Relaxed structures: P4/mmm CoPt(001) on Fm-3m SrO(100)

2 cells of CoPt(001) on 1 of SrO(100), with [1-10] along [011]; the film is strained by −3.6% and −3.6% in the plane and +4.0% along its normal. The learned potential PET-MAD placed the film on the substrate, for up to three pairs of terminations. DFT then relaxed up to 6 Å on each side of the interface, with the rest of the substrate held and the rest of the film rigid, and the same atoms of each slab alone.

The interface (8 Co, 7 O, 8 Pt and 7 Sr atoms), relaxed in r2SCAN+rVV10:
30
Lattice="3.6408 0 0 0 3.6408 0 0 0 44.8" pbc="T T F"
Sr 3.64 0 6.716
O 1.819 1.816 6.786
O 3.639 0.001 9.267
Sr 1.821 1.822 9.266
Sr 0 0 11.847
O 1.82 1.82 11.847
O 0 0 14.421
Sr 1.82 1.82 14.421
Sr 0 0 16.996
O 1.82 1.82 16.996
O 0.005 0.006 19.555
Sr 1.824 1.826 19.575
Sr 0.004 0.005 22.099
O 1.837 1.841 22.148
Co 1.85 1.859 24.432
Co 0.04 0.05 24.807
Pt 1.861 0.051 26.563
Pt 0.04 1.871 26.563
Co 0.04 0.051 28.512
Co 1.861 1.872 28.474
Pt 1.862 0.052 30.415
Pt 0.041 1.873 30.415
Co 0.041 0.052 32.345
Co 1.862 1.873 32.345
Pt 1.862 0.052 34.275
Pt 0.041 1.873 34.275
Co 0.041 0.052 36.205
Co 1.862 1.873 36.205
Pt 1.862 0.052 38.135
Pt 0.041 1.873 38.135

The strained slab of P4/mmm CoPt(001) alone (8 Co and 8 Pt atoms), relaxed in r2SCAN+rVV10:
16
Lattice="3.6408 0 0 0 3.6408 0 0 0 26.88" pbc="T T F"
Co 0.093 0.121 6.72
Co 1.913 1.941 6.72
Pt 1.913 0.121 8.619
Pt 0.093 1.941 8.619
Co 0.093 0.121 10.543
Co 1.913 1.941 10.543
Pt 1.913 0.121 12.475
Pt 0.093 1.941 12.475
Co 0.093 0.121 14.405
Co 1.913 1.941 14.405
Pt 1.913 0.121 16.335
Pt 0.093 1.941 16.335
Co 0.093 0.121 18.265
Co 1.913 1.941 18.265
Pt 1.913 0.121 20.195
Pt 0.093 1.941 20.195

The interface (8 Co, 7 O, 8 Pt and 7 Sr atoms), relaxed in r2SCAN+rVV10:
30
Lattice="3.6408 0 0 0 3.6408 0 0 0 46.08" pbc="T T F"
Sr 3.64 0 7.063
O 1.819 1.816 7.134
O 3.639 0.001 9.614
Sr 1.821 1.822 9.613
Sr 0 0 12.194
O 1.82 1.82 12.194
O 0 0 14.769
Sr 1.82 1.82 14.769
Sr 0 0 17.343
O 1.82 1.82 17.343
Sr 1.821 1.82 19.922
O 0.001 3.64 19.942
O 1.823 1.819 22.406
Sr 0.002 3.639 22.525
Pt 3.638 1.816 25.524
Pt 1.818 3.637 25.524
Co 1.818 1.816 27.385
Co 3.639 3.637 27.408
Pt 3.639 1.817 29.344
Pt 1.818 3.637 29.344
Co 1.818 1.817 31.256
Co 3.638 3.637 31.256
Pt 3.638 1.817 33.186
Pt 1.818 3.637 33.186
Co 1.818 1.817 35.116
Co 3.638 3.637 35.116
Pt 3.638 1.817 37.046
Pt 1.818 3.637 37.046
Co 1.818 1.817 38.976
Co 3.638 3.637 38.976

The strained slab of P4/mmm CoPt(001) alone (8 Co and 8 Pt atoms), relaxed in r2SCAN+rVV10:
16
Lattice="3.6408 0 0 0 3.6408 0 0 0 26.88" pbc="T T F"
Pt 3.64 1.816 6.744
Pt 1.819 3.636 6.744
Co 1.819 1.816 8.607
Co 3.639 3.636 8.607
Pt 3.639 1.816 10.559
Pt 1.819 3.636 10.559
Co 1.819 1.816 12.475
Co 3.639 3.636 12.475
Pt 3.639 1.816 14.405
Pt 1.819 3.636 14.405
Co 1.819 1.816 16.335
Co 3.639 3.636 16.335
Pt 3.639 1.816 18.265
Pt 1.819 3.636 18.265
Co 1.819 1.816 20.195
Co 3.639 3.636 20.195
